Relaxed structures: Pcca BiGaO3(001) on Pna21 MgSiN2(010)

1 cell of BiGaO3(001) on 1 of MgSiN2(010), with [010] along [001]; the film is strained by −2.8% and −3.3% in the plane and +4.1% along its normal. The learned potential PET-MAD placed the film on the substrate, for up to three pairs of terminations. DFT then relaxed up to 6 Å on each side of the interface, with the rest of the substrate held and the rest of the film rigid, and the same atoms of each slab alone.

The interface (8 Bi, 8 Ga, 12 Mg, 24 N, 24 O and 12 Si atoms), relaxed in r2SCAN+rVV10:
88
Lattice="4.9739 0 0 0 5.2609 0 0 0 53.76" pbc="T T F"
N 2.893 2.103 7.35
Mg 4.916 2.171 7.507
N 0.722 0.272 7.746
Si 2.347 0.647 7.843
N 3.202 4.99 8.973
Mg 2.475 3.116 9.084
Si 4.932 4.886 9.145
N 0.377 3.203 9.327
N 0.383 0.575 10.566
Si 4.906 2.266 10.743
Mg 2.491 0.452 10.808
N 3.179 2.385 10.937
N 0.697 2.888 12.171
Mg 4.971 4.82 12.349
Si 2.422 3 12.366
N 2.87 4.688 12.558
N 2.87 2.057 13.778
Si 2.422 0.37 13.971
Mg 4.971 2.189 13.988
N 0.694 0.257 14.163
N 3.18 5.004 15.396
Mg 2.485 3.072 15.572
Si 4.909 4.891 15.588
N 0.383 3.204 15.781
N 0.383 0.573 17.001
Mg 2.485 0.441 17.211
Si 4.909 2.261 17.194
N 3.18 2.373 17.386
N 0.694 2.888 18.619
Si 2.422 3 18.811
Mg 4.971 4.82 18.794
N 2.87 4.688 19.004
N 2.87 2.057 20.224
Si 2.424 0.371 20.423
Mg 4.967 2.187 20.431
N 0.695 0.259 20.619
N 3.182 5.007 21.849
Mg 2.473 3.076 21.991
Si 4.91 4.893 22.046
N 0.382 3.204 22.216
N 0.383 0.573 23.472
Si 4.896 2.266 23.623
Mg 2.502 0.415 23.697
N 3.165 2.357 23.773
N 0.673 2.922 25.035
Si 2.393 2.999 25.163
Mg 0.031 4.887 25.323
N 2.913 4.61 25.486
O 2.795 1.996 26.44
Ga 2.476 0.16 27.178
O 0.589 0.161 27.301
Bi 4.741 2.5 27.43
O 3.298 4.064 28.352
O 3.235 1.336 28.803
O 0.681 3.012 29.56
Bi 4.672 4.999 29.692
Ga 2.382 2.489 30.015
O 3.248 3.85 31.043
O 1.97 1.228 31.342
Ga 2.588 5.047 32.336
Bi 0.105 2.413 32.602
O 3.929 0.59 33.28
O 1.266 4.226 33.29
O 1.266 1.595 34.252
O 3.929 3.22 34.268
Bi 0.105 5.044 34.943
Ga 2.59 2.411 35.209
O 3.272 1.096 36.343
O 1.909 3.725 36.343
Ga 2.592 5.041 37.476
Bi 0.105 2.414 37.747
O 1.258 0.592 38.422
O 3.92 4.23 38.432
O 3.923 1.6 39.403
O 1.26 3.224 39.404
Bi 0.106 5.043 40.085
Ga 2.594 2.416 40.352
O 1.879 1.094 41.462
O 3.24 3.706 41.512
Ga 2.714 5.159 42.597
Bi 0.244 2.447 42.907
O 4.299 0.522 43.242
O 1.626 4.242 43.78
O 1.659 1.577 44.4
O 4.292 3.176 44.768
Ga 2.507 3.066 45.084
Bi 0.363 5.172 45.401
O 1.85 4.074 46.419

The strained slab of Pcca BiGaO3(001) alone (8 Bi, 8 Ga and 24 O atoms), relaxed in r2SCAN+rVV10:
40
Lattice="4.9739 0 0 0 5.2609 0 0 0 33.6" pbc="T T F"
O 3.316 1.434 6.73
Bi 4.81 2.525 7.745
Ga 2.661 0.427 8.064
O 0.873 0.542 8.372
O 3.509 4.194 8.738
O 3.536 1.597 9.37
O 0.866 3.134 9.892
Bi 4.921 5.055 10.235
Ga 2.449 2.516 10.552
O 1.927 1.079 11.646
O 3.286 3.737 11.657
Ga 2.582 5.042 12.794
Bi 0.098 2.407 13.06
O 3.922 0.585 13.739
O 1.259 4.221 13.748
O 1.259 1.59 14.711
O 3.922 3.215 14.726
Bi 0.098 5.038 15.402
Ga 2.583 2.405 15.668
O 3.265 1.09 16.801
O 1.903 3.72 16.802
Ga 2.585 5.035 17.935
Bi 0.098 2.409 18.205
O 1.251 0.587 18.881
O 3.913 4.224 18.89
O 3.916 1.595 19.861
O 1.253 3.219 19.862
Bi 0.099 5.037 20.543
Ga 2.587 2.411 20.811
O 1.872 1.089 21.921
O 3.233 3.701 21.971
Ga 2.707 5.154 23.055
Bi 0.237 2.441 23.365
O 4.292 0.517 23.701
O 1.619 4.237 24.238
O 1.653 1.571 24.859
O 4.285 3.171 25.226
Ga 2.5 3.061 25.543
Bi 0.356 5.167 25.86
O 1.843 4.069 26.878

The interface (8 Bi, 8 Ga, 12 Mg, 24 N, 24 O and 12 Si atoms), relaxed in r2SCAN+rVV10:
88
Lattice="4.9739 0 0 0 5.2609 0 0 0 53.76" pbc="T T F"
N 0.668 2.891 7.32
Mg 4.923 4.757 7.476
N 2.91 4.677 7.742
Si 2.206 3.144 7.8
N 2.884 2.048 8.924
Si 2.416 0.367 9.109
Mg 4.939 2.175 9.092
N 0.69 0.256 9.295
N 3.176 5.019 10.548
Mg 2.484 3.079 10.747
Si 4.907 4.893 10.727
N 0.373 3.203 10.921
N 0.381 0.576 12.141
Si 4.909 2.261 12.338
Mg 2.485 0.441 12.355
N 3.18 2.373 12.531
N 0.694 2.888 13.763
Mg 4.971 4.82 13.939
Si 2.422 3 13.956
N 2.87 4.688 14.148
N 2.87 2.057 15.368
Si 2.422 0.37 15.561
Mg 4.971 2.189 15.578
N 0.694 0.257 15.753
N 3.18 5.004 16.986
Mg 2.485 3.072 17.161
Si 4.909 4.891 17.178
N 0.383 3.204 17.371
N 0.383 0.573 18.591
Mg 2.485 0.441 18.8
Si 4.909 2.261 18.784
N 3.18 2.373 18.976
N 0.694 2.888 20.208
Si 2.422 2.995 20.401
Mg 0.002 4.821 20.402
N 2.864 4.683 20.603
N 2.871 2.044 21.799
Si 2.429 0.365 22.023
Mg 4.953 2.18 21.995
N 0.7 0.27 22.238
N 3.19 4.984 23.44
Mg 2.457 3.051 23.586
Si 4.912 4.879 23.65
N 0.373 3.187 23.747
N 0.4 0.559 25.133
Si 4.836 2.272 25.132
Mg 2.517 0.365 25.282
N 3.149 2.291 25.316
O 0.518 3.183 26.374
Ga 0.008 4.936 27.071
O 3.135 4.985 27.086
Bi 2.438 2.726 27.386
O 0.912 1.011 28.043
O 0.456 3.86 28.833
Bi 2.002 0.16 29.665
O 3.058 2.063 29.711
Ga 4.692 2.762 30.107
O 0.611 1.299 30.967
O 4.293 3.962 31.464
Ga 4.928 0.199 32.363
Bi 2.445 2.834 32.629
O 3.606 1.02 33.317
O 1.295 4.657 33.308
O 1.295 2.026 34.295
O 3.606 3.651 34.28
Bi 2.445 0.203 34.971
Ga 4.93 2.836 35.237
O 4.25 1.521 36.371
O 0.638 4.151 36.37
Ga 4.932 0.206 37.504
Bi 2.445 2.832 37.774
O 3.598 4.654 38.45
O 1.286 1.017 38.459
O 3.6 2.022 39.431
O 1.289 3.646 39.43
Bi 2.446 0.204 40.112
Ga 4.934 2.83 40.38
O 0.606 1.54 41.54
O 4.219 4.152 41.49
Ga 0.08 0.087 42.624
Bi 2.584 2.8 42.934
O 1.665 4.724 43.27
O 3.966 1.004 43.807
O 3.999 3.67 44.428
O 1.658 2.07 44.795
Ga 4.847 2.18 45.112
Bi 2.703 0.074 45.429
O 4.19 1.173 46.447
